Relaxed structures: amorphous SiO2/HfO2 with an oxide layer of 50% Be and 50% Nd

Each slab has the added oxide between SiO2 below and HfO2 above. Learned potentials melted, quenched and relaxed it. DFT then relaxed only its middle, for up to 12 steps.

A slab (Be4Hf24Nd4O106Si24), relaxed in r2SCAN:
162
Lattice="10.5 0 0 0 10.5 0 0 0 28" pbc="T T F"
O 0.8 4.905 5.019
O 2.121 7.28 5.003
O 3.674 9.359 5.308
O 4.831 1.484 5.412
O 0.813 2.128 5.364
O 10.127 7.461 5.374
O 3.021 3.514 5.48
Si 0.868 6.426 5.587
O 6.137 9.443 5.643
Si 1.425 3.586 5.767
O 0.05 10.174 5.777
Si 4.831 10.38 5.886
Si 3.241 7.932 5.975
Si 4.372 2.923 6.168
O 5.405 4.219 6.153
O 4.287 6.705 6.159
Si 9.913 8.779 6.327
O 6.742 6.724 6.395
Si 0.687 0.964 6.514
Si 6.857 8.357 6.639
O 8.355 8.876 6.557
Si 5.452 5.758 6.766
O 1.055 6.288 7.205
O 2.126 0.716 7.257
O 1.073 3.748 7.343
O 2.691 8.242 7.492
O 4.603 10.493 7.479
O 10.264 1.556 7.738
O 4.023 2.496 7.711
O 0.096 8.623 7.79
Si 3.498 0.993 8.109
Si 1.317 7.613 8.095
O 6.269 8.581 8.125
O 5.309 5.519 8.373
Si 0.381 2.865 8.497
O 9.636 3.357 9.415
O 1.599 2.857 9.586
O 3.304 0.716 9.687
O 1.301 7.262 9.657
Si 6.45 9.046 9.66
Si 5.487 5.202 9.949
O 5.735 10.486 9.862
O 7.964 9.38 10.147
O 5.284 3.583 10.164
O 7.034 5.549 10.33
O 5.761 7.968 10.603
Si 4.458 0.3 10.777
O 9.537 6.152 10.768
O 8.961 1.2 10.907
Si 9.424 2.714 10.899
Si 0.611 6.551 10.923
Si 1.613 3.519 11.066
O 4.45 5.772 11.068
O 1.331 5.12 11.203
Si 8.238 5.368 11.348
Si 8.468 10.219 11.442
Si 4.659 3.075 11.567
O 8.449 3.764 11.629
Be 4.712 8.216 11.632
O 4.862 1.518 11.731
O 3.051 3.346 11.715
O 0.321 2.8 11.797
O 4.094 9.622 11.799
O 0.849 7.489 12.222
O 9.557 9.352 12.167
Be 0.515 9.088 12.283
O 7.365 0.153 12.576
O 1.395 10.272 12.584
O 5.34 3.824 12.836
O 8.015 5.907 12.874
Hf 4.407 5.728 13.099
O 4.381 7.667 13.06
Be 4.317 9.186 13.594
Si 1.989 0.302 13.95
O 2.698 1.786 13.982
Si 6.75 0.209 14.07
O 2.774 5.294 14.088
Nd 0.367 6.026 14.112
Be 5.829 3.115 14.315
Si 7.439 5.302 14.299
O 5.928 1.565 14.401
O 7.453 3.681 14.407
O 5.672 9.568 14.362
O 3.169 9.818 14.478
Nd 9.517 2.189 14.586
O 0.573 3.799 14.644
O 5.918 5.856 14.554
O 0.775 0.515 15.074
Hf 2.572 3.426 15.095
O 7.996 0.325 15.177
O 4.569 3.505 15.329
O 8.512 5.878 15.376
O 1.047 6.738 15.972
Nd 4.42 0.664 16.052
O 2.42 2.06 16.694
Nd 4.783 5.565 16.782
O 9.683 1.697 16.889
O 6.56 4.137 17.131
O 2.599 4.573 17.08
O 2.667 9.899 17.144
Hf 1.017 0.529 17.18
O 9.881 4.295 17.204
O 9.887 9.617 17.158
O 6.276 9.977 17.199
Hf 8.171 0.205 17.251
Hf 8.116 5.463 17.378
Hf 0.878 5.723 17.613
O 6.75 6.863 17.712
O 4.302 7.535 17.94
O 9.52 6.683 18.116
O 4.587 1.981 18.222
O 7.842 1.767 18.567
Hf 2.805 3.089 18.56
Hf 6.08 8.554 18.59
Hf 9.756 2.947 18.667
Hf 6.186 3.039 18.745
Hf 2.869 8.679 18.687
O 1.027 1.893 18.759
O 1.358 7.298 18.751
Hf 10.022 8.445 18.78
O 8.083 9.383 19.041
O 4.541 4.391 19.112
O 8.11 4.346 19.193
O 1.065 4.364 19.215
O 1.037 9.795 19.183
O 4.54 9.695 19.292
O 2.808 3.219 20.819
O 6.305 3.22 20.82
O 9.807 3.215 20.823
O 2.807 8.467 20.834
O 6.306 8.468 20.835
O 9.806 8.464 20.833
O 2.808 0.493 21.022
O 6.31 0.493 21.024
O 9.808 0.487 21.027
O 2.807 5.745 21.019
O 6.312 5.745 21.024
O 9.809 5.743 21.02
Hf 1.058 4.63 21.304
Hf 4.558 4.633 21.304
Hf 8.06 4.631 21.308
Hf 1.059 9.878 21.318
Hf 4.558 9.88 21.318
Hf 8.057 9.878 21.32
Hf 2.809 1.969 22.404
Hf 6.308 1.968 22.405
Hf 9.809 1.964 22.406
Hf 2.808 7.212 22.414
Hf 6.31 7.214 22.416
Hf 9.81 7.211 22.414
O 1.059 0.821 22.836
O 4.559 0.822 22.835
O 8.058 0.819 22.84
O 1.061 3.259 22.775
O 4.554 3.261 22.775
O 8.054 3.257 22.777
O 1.058 6.065 22.835
O 4.558 6.066 22.834
O 8.064 6.064 22.838
O 1.058 8.506 22.79
O 4.557 8.506 22.79
O 8.053 8.505 22.791

A slab (Be4Hf24Nd4O106Si24), relaxed in r2SCAN:
162
Lattice="10.5 0 0 0 10.5 0 0 0 28" pbc="T T F"
O 8.537 1.519 5.023
O 7.318 6.586 5.125
O 7.627 9.33 5.06
O 8.149 4.062 5.298
O 9.685 7.836 5.255
O 0.241 3.421 5.366
O 1.026 5.926 5.529
Si 9.214 2.897 5.682
O 5.529 4.662 5.67
Si 8.112 7.9 5.69
Si 7.677 0.293 5.754
O 2.837 4.144 5.917
Si 7.079 5.138 5.86
Si 0.442 7.311 6.108
O 6.146 0.677 6.187
Si 1.261 4.443 6.167
O 1.574 8.473 6.374
Si 4.309 4.074 6.596
O 4.557 2.524 6.908
O 8.451 0.153 7.172
O 9.367 2.627 7.28
O 7.882 7.853 7.311
Si 5.653 1.527 7.507
O 7.405 5.312 7.451
O 10.353 6.924 7.559
O 3.285 7.091 7.672
O 0.984 4.418 7.787
Si 2.449 8.462 7.757
Si 8.473 1.536 8.04
O 4.376 4.827 8.03
O 7.002 2.208 8.11
O 3.362 9.729 8.105
Si 7.291 6.694 8.3
O 5.745 7.101 8.448
Si 0.14 5.585 8.553
Si 4.351 6.326 8.606
O 5.257 0.633 8.802
O 1.451 8.553 9.037
O 9.383 4.764 9.158
Si 3.989 10.371 9.425
O 9.154 1.308 9.496
O 7.849 6.72 9.776
O 0.967 6.134 9.873
O 3.07 1.001 10.106
O 3.91 6.468 10.172
Si 0.927 7.749 10.309
O 4.244 9.103 10.416
Si 8.78 4.475 10.639
O 4.694 3.848 10.778
O 7.307 3.826 10.758
O 9.96 8.085 10.758
Si 9.756 1.668 10.939
Be 8.812 7.067 10.886
O 2.091 3.472 10.969
O 0.779 1.199 11.226
Si 2.257 1.883 11.181
O 9.755 3.276 11.229
Si 3.755 7.759 11.166
Be 3.372 4.297 11.305
O 2.124 7.86 11.484
Si 5.974 3.882 11.685
O 9.15 5.686 11.654
O 8.796 0.953 12.037
Nd 0.807 5.085 12.524
O 5.085 10.451 12.526
O 3.105 1.732 12.599
O 3.139 5.145 12.577
O 4.601 7.493 12.559
O 5.774 2.545 12.741
O 7.356 7.618 12.658
O 6.15 5.067 12.766
Be 6.112 6.621 12.879
Si 4.616 1.376 13.043
O 10.027 8.148 13.366
Si 8.903 0.637 13.602
Si 8.487 8.257 13.592
O 7.95 9.824 13.887
O 0.635 3.421 13.965
O 10.43 0.324 14.07
Hf 3.504 6.166 14.212
O 1.599 6.585 14.272
Nd 5.495 9.257 14.288
O 8.539 1.879 14.581
O 5.817 6.737 14.587
O 4.78 1.221 14.698
Nd 1.109 8.823 14.765
Nd 6.514 2.995 15.064
O 8.256 7.621 15.123
Hf 0.352 2.047 15.161
O 3.489 8.262 15.223
Si 7.128 6.482 15.481
O 2.069 1.139 15.613
O 3.591 4.803 15.578
O 7.731 4.989 15.605
Hf 3.721 1.172 16.728
O 10.433 9.338 16.782
O 5.082 9.872 16.805
O 5.08 2.74 16.853
O 10.442 3.076 16.897
O 6.888 7.066 16.957
Be 3.369 5.149 17.055
O 7.656 2.778 17.24
O 9.748 6.318 17.227
Hf 3.716 8.308 17.263
Hf 8.867 4.388 17.365
O 4.323 6.383 17.418
O 7.8 9.984 17.355
Hf 8.717 8.235 17.491
O 2.739 10.107 17.791
O 1.911 7.78 17.924
O 2.06 4.893 17.98
O 2.793 2.216 18.138
Hf 6.115 3.032 18.536
Hf 0.898 9.804 18.474
Hf 1.112 2.947 18.593
O 7.394 4.879 18.612
Hf 0.762 6.304 18.578
Hf 6.288 9.812 18.567
Hf 5.995 6.38 18.669
O 0.141 1.118 18.993
O 5.416 1.133 19.024
O 4.886 8.269 19.032
O 10.164 4.526 19.099
O 4.95 4.6 19.137
O 7.439 8.076 19.054
O 10.161 8.192 19.108
O 0.946 2.884 20.747
O 6.193 2.889 20.726
O 0.944 6.388 20.75
O 6.191 6.393 20.729
O 0.945 9.891 20.748
O 6.19 9.899 20.725
O 3.664 2.891 20.93
O 8.918 2.885 20.934
O 3.661 6.392 20.926
O 8.918 6.389 20.937
O 3.662 9.892 20.928
O 8.918 9.888 20.932
Hf 4.781 1.142 21.209
Hf 10.036 1.137 21.229
Hf 4.78 4.642 21.21
Hf 10.033 4.637 21.231
Hf 4.779 8.143 21.207
Hf 10.034 8.14 21.231
Hf 2.2 2.888 22.329
Hf 7.441 2.887 22.315
Hf 2.2 6.39 22.329
Hf 7.441 6.39 22.316
Hf 2.2 9.89 22.33
Hf 7.441 9.891 22.313
O 0.905 1.141 22.706
O 3.349 1.139 22.746
O 6.149 1.146 22.685
O 8.591 1.136 22.748
O 0.903 4.639 22.706
O 3.347 4.641 22.744
O 6.148 4.644 22.683
O 8.587 4.637 22.747
O 0.904 8.141 22.706
O 3.349 8.14 22.745
O 6.149 8.149 22.679
O 8.588 8.14 22.749

A slab (Be4Hf24Nd4O106Si24), relaxed in r2SCAN:
162
Lattice="10.5 0 0 0 10.5 0 0 0 28" pbc="T T F"
O 0.289 7.352 5.177
O 8.168 8.371 5.176
O 7.539 0.433 5.336
O 5.524 9.154 5.307
O 8.546 5.795 5.385
O 2.95 8.216 5.382
O 7.878 3.098 5.711
Si 9.219 7.242 5.71
Si 7.068 9.426 5.777
O 3.415 0.221 6.038
Si 4.06 9.236 6.037
O 9.895 1.526 6.104
O 10.325 4.081 6.082
Si 1.636 7.568 6.103
Si 8.265 1.59 6.213
O 1.94 2.366 6.231
Si 8.732 4.411 6.204
Si 0.412 2.685 6.647
O 2.099 6.208 6.876
Si 2.875 1.327 7.081
O 9.375 7.399 7.327
O 1.203 8.597 7.293
O 7.112 9.356 7.409
O 4.313 8.902 7.588
O 4.19 2.051 7.727
O 8.316 4.594 7.748
O 7.849 1.303 7.791
O 9.588 9.929 8.041
Si 10.303 8.498 8.091
O 1.874 0.763 8.271
O 0.317 2.795 8.276
O 5.764 4.244 8.277
O 3.12 4.274 8.302
Si 2.657 5.803 8.351
Si 8.041 10.284 8.377
Si 4.426 3.384 8.63
O 3.954 6.67 8.807
Si 7.257 4.34 8.964
Si 4.635 8.132 8.968
Si 0.966 1.69 9.261
O 1.492 5.951 9.497
O 6.139 7.84 9.467
O 10.349 8.178 9.666
O 10.282 0.921 10.041
O 7.646 3.093 9.986
O 7.245 5.58 9.964
O 7.877 10.285 9.975
O 4.053 9.144 10.086
O 4.578 3.169 10.206
O 1.912 2.251 10.437
Si 6.733 6.925 10.695
Si 9.107 0.312 10.911
Si 1.492 6.297 11.097
Si 9.651 8.014 11.112
O 8.118 7.646 11.163
O 2.421 7.594 11.287
O 2.081 10.284 11.332
Si 3.108 9.03 11.366
Si 7.732 2.854 11.607
Si 2.248 1.349 11.762
Si 4.714 2.889 11.755
O 0.052 6.839 11.777
O 9.635 9.539 11.824
O 8.539 1.408 11.949
O 1.906 5.099 12.036
O 5.793 6.739 11.962
O 3.858 1.544 12.096
O 6.229 2.437 12.161
O 8.418 3.994 12.426
O 4.262 3.982 12.818
O 3.893 9.115 12.796
O 1.357 1.758 12.995
Be 3.049 4.933 13.013
Be 8.481 4.303 13.934
O 1.439 8.88 13.912
Si 2.924 9.395 14.121
Nd 9.233 0 14.242
O 3.098 5.847 14.233
Nd 5.234 6.74 14.185
O 2.965 0.479 14.531
Be 1.603 1.435 14.479
Nd 5.175 1.513 14.515
Nd 0.942 6.652 14.556
O 7.126 4.164 14.693
O 9.945 4.683 14.716
O 6.994 0.27 14.754
O 0.125 1.596 15.103
O 6.918 8.02 15.213
O 3.82 8.569 15.217
O 9.592 8.294 15.292
Be 8.255 7.478 15.835
Hf 0.131 3.38 16.083
O 2.146 2.536 16.177
O 5.132 2.906 16.377
O 8.232 5.932 16.43
O 5.025 5.473 16.536
Hf 6.821 9.6 16.548
O 8.798 0.133 16.614
O 5.004 0.237 16.582
O 8.672 3.026 16.633
Hf 6.972 4.196 16.626
O 1.549 5.013 16.585
O 1.467 7.748 16.588
Hf 3.4 3.995 16.899
O 1.628 10.26 16.899
Hf 10.347 9.122 17.143
Hf 3.406 9.156 17.151
O 8.252 8.282 17.438
O 5.411 8.339 17.482
O 0.105 2.495 18.024
Hf 1.733 1.339 18.141
Hf 8.694 1.528 18.128
Hf 5.22 1.507 18.197
Hf 1.512 6.434 18.153
Hf 5.002 6.58 18.239
O 6.873 2.686 18.255
Hf 8.732 6.52 18.295
O 3.423 2.596 18.372
O 3.215 7.663 18.444
O 6.876 0.136 18.531
O 3.349 5.204 18.596
O 10.298 5.256 18.65
O 6.847 5.536 18.619
O 10.431 7.743 18.561
O 3.465 0.044 18.693
O 10.318 0.064 18.702
O 1.613 1.214 20.325
O 5.11 1.211 20.323
O 8.613 1.209 20.323
O 1.606 6.462 20.319
O 5.113 6.46 20.321
O 8.615 6.459 20.321
O 1.611 3.936 20.514
O 5.113 3.934 20.515
O 8.612 3.931 20.51
O 1.613 9.188 20.516
O 5.112 9.184 20.513
O 8.613 9.183 20.512
Hf 3.362 5.051 20.802
Hf 6.864 5.051 20.803
Hf 10.361 5.053 20.803
Hf 3.363 10.304 20.807
Hf 6.863 10.301 20.805
Hf 10.363 10.304 20.806
Hf 1.612 2.468 21.907
Hf 5.112 2.466 21.906
Hf 8.612 2.467 21.905
Hf 1.611 7.716 21.903
Hf 5.112 7.716 21.903
Hf 8.612 7.716 21.904
O 3.363 1.177 22.28
O 6.862 1.175 22.275
O 10.363 1.176 22.279
O 3.361 3.618 22.332
O 6.864 3.617 22.333
O 10.36 3.618 22.332
O 3.358 6.426 22.27
O 6.864 6.425 22.273
O 10.362 6.425 22.277
O 3.363 8.866 22.332
O 6.861 8.866 22.332
O 10.361 8.867 22.333

A slab (Be4Hf24Nd4O106Si24), relaxed in r2SCAN:
162
Lattice="10.5 0 0 0 10.5 0 0 0 29" pbc="T T F"
O 8.62 4.161 5.458
O 5.714 4.137 5.65
O 0.747 5.16 5.615
O 2.702 7.331 5.743
O 5.277 7.773 5.929
O 3.892 2.138 6.077
Si 7.195 4.681 6.128
O 7.341 6.293 6.067
Si 10.064 4.243 6.277
Si 2.022 5.938 6.332
O 3.81 9.864 6.255
O 3.202 4.806 6.366
Si 4.367 3.67 6.5
Si 3.845 8.242 6.497
O 0.061 2.708 6.626
O 7.486 8.92 6.715
Si 6.628 7.547 6.783
O 9.301 0.423 6.896
Si 3.911 0.792 7.035
Si 8.727 9.537 7.547
O 9.757 8.275 7.629
O 7.202 4.192 7.666
O 9.688 4.899 7.728
O 1.394 6.51 7.715
Si 9.943 1.676 7.75
O 2.667 0.768 8.046
O 5.21 1.019 8.031
O 4.679 3.568 8.089
O 3.847 7.892 8.101
O 6.277 7.185 8.35
Si 0.535 7.675 8.435
Si 8.517 4.153 8.585
O 8.979 2.593 8.702
O 1.433 8.998 8.679
O 0.371 0.977 8.882
Si 5.148 2.332 9.018
O 8.257 10.079 8.997
Si 1.675 0.043 9.083
Si 4.896 7.31 9.208
O 10.387 6.996 9.753
O 6.454 2.697 9.951
O 4.361 5.973 9.999
O 3.986 2.146 10.12
O 8.138 4.65 10.092
O 5.125 8.483 10.268
Si 8.768 10.235 10.569
O 2.099 10.42 10.645
O 10.176 9.399 10.815
Si 7.097 3.764 11.017
O 9.114 1.137 11.223
O 1.191 5.307 11.169
Si 0.428 6.727 11.225
O 7.708 9.433 11.538
Si 4.526 5.582 11.572
O 1.543 7.898 11.615
Si 1.084 9.45 11.571
O 5.875 4.687 11.707
Be 5.179 8.367 11.704
Nd 2.962 1.721 11.93
O 3.374 4.617 12.28
O 7.773 3.21 12.37
O 9.859 6.663 12.445
O 4.602 7.016 12.383
Si 1.722 4.598 12.511
O 1.236 3.068 12.625
O 5.535 9.323 12.937
Si 7.189 9.669 13.049
O 1.267 10.256 12.953
Nd 9.627 1.794 13.283
O 4.588 1.546 13.425
O 7.482 0.637 13.641
Be 4.481 7.918 13.705
O 1.208 5.435 13.784
Si 10.413 6.43 13.986
O 7.696 8.433 14.035
Nd 6.379 2.86 14.232
O 3.378 8.918 14.224
O 0.329 7.843 14.599
Hf 4.576 0.09 14.757
O 9.32 5.67 14.901
O 5.371 7.345 14.88
Hf 1.414 9.454 14.901
O 10.488 0.338 15.087
O 8.666 3.09 15.223
Si 6.753 8.176 15.347
O 6.817 4.834 15.637
O 2.816 0.431 15.695
Si 8.443 4.612 15.733
O 6.174 9.649 15.679
O 2.79 6.609 15.773
O 5.545 1.522 15.932
Be 4.178 7.141 15.882
O 7.382 7.433 16.623
O 1.585 3.974 17.168
O 1.262 9.258 17.191
Nd 9.959 0.464 17.295
O 4.696 6.972 17.34
O 4.657 4.49 17.37
O 8.558 4.918 17.4
Hf 2.678 5.658 17.468
Hf 6.304 5.825 17.523
O 4.501 9.569 17.462
Hf 6.089 0.436 17.562
O 7.923 10.082 17.573
Hf 2.809 0.227 17.756
O 0.788 6.357 17.861
Be 9.883 5.856 18.345
O 4.25 1.487 18.377
O 9.62 2.392 18.355
O 1.401 1.385 18.457
O 6.69 2.233 18.456
Hf 1.015 3.269 18.852
Hf 4.742 3.293 18.922
O 9.423 7.221 18.928
Hf 0.941 8.113 18.933
Hf 8.171 3.467 18.987
O 2.829 7.13 19.031
Hf 4.558 8.255 19.004
Hf 7.996 8.586 18.96
O 6.432 7.245 19.081
O 6.399 4.628 19.339
O 2.896 4.22 19.418
O 9.912 9.654 19.378
O 9.935 4.647 19.463
O 2.807 9.614 19.462
O 6.217 9.806 19.456
O 1.104 3.311 21.075
O 4.603 3.316 21.073
O 8.111 3.311 21.075
O 1.108 8.56 21.083
O 4.607 8.565 21.08
O 8.116 8.56 21.084
O 1.103 0.588 21.278
O 4.605 0.59 21.272
O 8.108 0.587 21.277
O 1.106 5.839 21.276
O 4.607 5.843 21.268
O 8.108 5.84 21.272
Hf 2.857 4.728 21.556
Hf 6.356 4.729 21.556
Hf 9.857 4.726 21.561
Hf 2.854 9.977 21.565
Hf 6.355 9.977 21.564
Hf 9.857 9.975 21.569
Hf 1.104 2.066 22.663
Hf 4.604 2.066 22.657
Hf 8.105 2.063 22.661
Hf 1.107 7.311 22.667
Hf 4.609 7.313 22.663
Hf 8.11 7.31 22.666
O 2.854 3.361 23.031
O 6.353 3.36 23.027
O 9.855 3.359 23.036
O 2.856 8.609 23.039
O 6.358 8.608 23.036
O 9.86 8.607 23.046
O 2.855 0.92 23.087
O 6.353 0.92 23.085
O 9.854 0.918 23.091
O 2.86 6.166 23.084
O 6.357 6.166 23.084
O 9.856 6.165 23.088

A slab (Be4Hf24Nd4O106Si24), relaxed in r2SCAN:
162
Lattice="10.5 0 0 0 10.5 0 0 0 28" pbc="T T F"
O 6.755 5.609 5.035
O 3.919 6.022 5.026
O 9.316 6.219 5.043
O 10.026 8.776 5.042
O 8.464 3.611 5.21
O 1.366 6.71 5.208
O 8.96 0.891 5.424
Si 8.218 5.173 5.609
Si 10.4 7.28 5.61
O 2.693 2.35 5.722
Si 5.292 5.45 5.709
O 5.055 3.831 5.776
O 0.951 0.298 5.89
Si 9.948 10.167 5.892
Si 8.991 2.382 6.129
Si 2.692 6.386 6.06
O 4.995 1.237 6.417
Si 4.161 2.634 6.394
O 0.071 2.704 6.401
Si 1.38 1.749 6.488
O 3.12 7.67 6.954
O 5.299 9.043 7.028
O 5.401 6.365 7.076
O 2.547 5.173 7.153
O 8.339 5.241 7.228
O 10.437 7.407 7.241
O 9.418 9.768 7.39
Si 5.199 0.071 7.543
O 8.08 2.36 7.483
Si 4.609 7.704 7.611
O 3.86 3.095 7.916
O 1.715 1.569 8.051
Si 9.597 8.398 8.24
O 6.625 0.3 8.251
O 3.906 0.121 8.521
Si 3.162 4.442 8.481
O 8.208 7.57 8.509
Si 8.342 5.941 8.669
Si 7.468 1.601 8.766
Si 2.866 1.15 9.211
O 4.891 7.643 9.186
O 6.284 2.608 9.287
O 4.264 5.198 9.351
O 6.894 5.657 9.382
O 9.555 5.441 9.541
O 2.02 4.078 9.646
O 10.365 8.438 9.669
Si 5.439 6.228 9.822
O 8.534 1.271 9.899
O 3.81 2.144 10.19
O 2.079 0.476 10.5
Si 5.407 2.223 10.597
Si 9.476 5.239 11.131
Si 1.602 3.92 11.203
O 5.946 0.892 11.286
O 10.494 4.033 11.338
Si 10.256 8.208 11.275
O 5.39 6.482 11.392
O 5.671 3.524 11.589
O 8.034 4.99 11.759
O 9.931 6.641 11.817
O 1.28 8.272 11.898
Nd 8.033 0.596 11.966
Si 2.335 0.988 12.035
O 9.215 9.141 12.001
O 1.765 2.542 12.143
O 2.244 4.927 12.307
Si 6.976 3.988 12.457
O 3.737 1 12.838
O 7.849 2.755 13.01
O 1.419 0.07 13.056
Nd 4.212 6.047 13.09
Si 1.454 8.977 13.338
O 6.239 4.824 13.669
O 2.837 8.312 13.939
O 10.382 3.932 14.149
O 3.953 3.728 14.188
Hf 1.845 3.847 14.183
Be 5.445 3.756 14.393
O 0.278 8.621 14.402
O 8.516 0.501 14.464
Nd 9.813 6.209 14.551
O 5.214 7.697 14.571
Hf 4.044 1.437 14.741
O 5.963 2.448 15.023
O 1.816 5.686 14.966
O 8.005 7.999 14.958
O 2.153 2.055 15.207
Nd 8.757 2.699 15.228
Si 3.917 8.499 15.181
Be 6.551 7.695 15.39
Hf 9.223 9.485 15.358
O 4.235 10.047 15.353
O 8.156 5.113 15.667
Be 5.489 2.768 16.436
O 10.309 1.197 16.629
O 3.441 7.766 16.573
O 0.161 7.075 16.678
O 4.486 1.74 16.822
O 0.299 4.165 16.922
O 5.458 4.212 16.889
O 6.216 7.278 16.881
O 2.759 4.011 16.975
Hf 1.764 5.796 17.033
Hf 1.655 2.208 17.289
Hf 7.061 5.443 17.265
O 8.984 9.218 17.355
O 2.356 0.384 17.746
O 7.942 3.55 17.897
O 7.844 1.018 18.245
Hf 4.673 7.507 18.281
Hf 9.672 0.484 18.406
Hf 9.85 7.666 18.415
Hf 4.091 0.753 18.543
Be 7.152 2.312 18.452
Hf 4.151 4.124 18.521
O 3.231 6.02 18.457
O 8.543 6.07 18.468
Hf 9.717 4.283 18.568
O 5.061 9.409 18.821
O 0.185 2.39 18.937
O 2.998 2.508 18.961
O 5.699 2.455 19.001
O 5.7 5.814 18.983
O 0.55 5.906 18.957
O 0.306 9.329 19.073
O 4.409 0.647 20.649
O 9.659 0.652 20.646
O 4.413 4.148 20.649
O 9.662 4.154 20.648
O 9.666 7.646 20.649
O 4.415 7.653 20.652
O 1.684 0.647 20.842
O 6.934 0.649 20.846
O 1.688 4.148 20.844
O 6.938 4.149 20.843
O 1.693 7.647 20.843
O 6.94 7.646 20.845
Hf 0.57 2.398 21.13
Hf 5.819 2.399 21.133
Hf 0.572 5.899 21.133
Hf 5.823 5.898 21.133
Hf 0.573 9.396 21.129
Hf 5.821 9.397 21.134
Hf 3.155 0.646 22.231
Hf 8.405 0.648 22.231
Hf 3.155 4.145 22.233
Hf 8.407 4.148 22.232
Hf 3.159 7.647 22.234
Hf 8.409 7.647 22.233
O 4.447 2.397 22.601
O 9.697 2.4 22.599
O 4.45 5.895 22.602
O 9.701 5.898 22.605
O 4.45 9.399 22.607
O 9.699 9.4 22.597
O 2.006 2.395 22.659
O 7.257 2.4 22.66
O 2.009 5.898 22.663
O 7.26 5.897 22.662
O 2.008 9.396 22.658
O 7.259 9.396 22.659

A slab (Be4Hf24Nd4O106Si24), relaxed in r2SCAN:
162
Lattice="10.5 0 0 0 10.5 0 0 0 28" pbc="T T F"
O 10.09 9.16 5.006
O 9.346 1.275 5.091
O 10.116 6.56 5.076
O 9.196 4.045 5.222
O 2.081 8.043 5.316
Si 0.441 7.893 5.588
O 7.469 5.895 5.756
Si 9.2 10.285 5.782
Si 9.087 5.543 5.867
O 4.703 9.292 5.906
O 7.614 9.796 5.879
Si 9.341 2.633 6.011
O 5.853 1.203 6.073
O 4.55 5.86 6.063
Si 3.198 8.731 6.388
Si 6.062 10.117 6.418
O 5.995 3.833 6.534
Si 6.083 5.442 6.53
O 0.166 2.857 6.913
Si 6.465 2.39 7.016
O 8.076 2.392 6.991
O 2.293 9.936 6.982
O 0.282 7.858 7.229
O 10.027 10.475 7.187
O 1.754 5.787 7.331
Si 3.392 6.002 7.264
O 9.614 5.577 7.444
O 3.493 7.612 7.541
Si 1.002 10.329 7.882
O 6.267 6.156 7.973
Si 0.398 6.431 8.04
O 6.15 9.936 8.034
O 3.85 4.76 8.234
O 1.461 1.271 8.463
O 6.029 2.026 8.533
Si 0.568 2.601 8.455
O 1.437 3.838 9.026
Si 6.313 0.558 9.217
O 0.985 9.397 9.209
O 9.7 2.447 9.289
Si 2.941 4.227 9.473
Si 6.76 6.073 9.542
O 7.878 0.517 9.604
O 0.176 6.333 9.625
O 8.17 5.227 9.68
O 3.527 2.912 10.193
Si 9.007 1.409 10.303
O 7.039 7.489 10.312
O 9.298 8.592 10.322
O 5.407 0.272 10.515
O 5.64 5.399 10.479
Si 9.556 5.493 10.479
O 3.051 5.415 10.615
Si 0.168 9.426 10.604
O 10.166 0.455 10.906
O 10.281 4.25 11.166
Si 8.251 7.906 11.317
O 8.311 2.21 11.535
Si 4.425 5.408 11.55
Si 3.456 2.864 11.824
O 9.025 6.424 11.781
O 0.948 8.819 11.833
Si 4.976 0.331 12.098
O 3.671 1.35 12.231
O 4.556 3.962 12.338
O 2.075 3.495 12.395
Si 0.532 3.879 12.582
O 4.336 6.515 12.699
O 7.992 8.651 12.676
O 4.426 9.427 12.704
Si 8.852 2.012 13.036
O 10.41 2.473 13.089
O 6.023 0.814 13.187
Nd 2.612 8.237 13.166
Be 9.254 5.716 13.282
O 0.174 5.152 13.503
Be 8.868 9.5 13.587
O 8.704 0.531 13.667
O 8.129 2.834 14.218
O 8.186 5.594 14.35
Be 7.572 4.185 14.735
O 9.874 8.938 14.654
O 2.317 10.084 14.672
Nd 5.158 6.05 14.917
Nd 5.187 10.186 15.011
Be 8.156 1.344 15.101
O 2.938 7.256 15.301
O 6.215 4.029 15.467
O 6.093 8.025 15.469
Hf 0.626 10.275 15.538
O 6.835 1.126 15.873
O 9.547 1.23 15.894
Nd 9.165 7.195 16.107
O 4.355 1.271 16.993
Hf 6.085 2.643 16.997
O 7.41 6.128 17.005
O 0.994 8.885 17.008
O 1.231 1.028 17.164
O 4.247 3.785 17.212
O 4.584 6.503 17.216
Hf 2.882 7.793 17.197
O 8.099 3.378 17.282
O 1.041 3.632 17.271
O 7.977 8.858 17.288
O 4.49 9.105 17.276
Hf 9.876 2.429 17.456
Hf 6.233 7.73 17.585
Hf 2.763 2.415 17.699
O 9.818 6.023 18.061
O 2.427 6.24 18.412
O 6.42 0.991 18.578
Hf 7.903 5.008 18.636
Hf 4.611 0.001 18.748
O 9.639 0.966 18.746
Hf 4.498 5.117 18.735
Hf 0.882 5.019 18.776
Hf 0.993 10.126 18.788
Hf 8.038 10.177 18.788
O 6.156 3.756 18.988
O 2.842 1.037 19.128
O 6.229 6.275 19.142
O 2.663 8.953 19.147
O 6.217 9.031 19.249
O 9.726 3.735 19.252
O 2.739 3.778 19.266
O 9.812 9.028 19.288
O 0.972 4.895 20.868
O 4.488 4.892 20.87
O 7.976 4.898 20.871
O 0.977 10.148 20.871
O 4.489 10.143 20.876
O 7.989 10.147 20.873
O 0.978 2.372 21.062
O 4.481 2.366 21.06
O 7.978 2.371 21.064
O 0.983 7.622 21.058
O 4.486 7.619 21.063
O 7.984 7.62 21.068
Hf 2.729 3.485 21.349
Hf 6.229 3.489 21.354
Hf 9.727 3.49 21.352
Hf 2.734 8.738 21.355
Hf 6.237 8.738 21.357
Hf 9.734 8.742 21.355
Hf 0.98 6.155 22.448
Hf 0.978 0.905 22.453
Hf 4.482 0.904 22.455
Hf 7.981 0.904 22.455
Hf 4.483 6.152 22.452
Hf 7.982 6.152 22.456
O 2.73 4.862 22.814
O 6.231 4.863 22.828
O 9.727 4.864 22.824
O 2.731 10.113 22.822
O 6.237 10.114 22.826
O 9.734 10.114 22.829
O 2.73 2.054 22.88
O 6.227 2.055 22.883
O 9.729 2.056 22.882
O 2.731 7.302 22.88
O 6.231 7.304 22.885
O 9.736 7.305 22.882
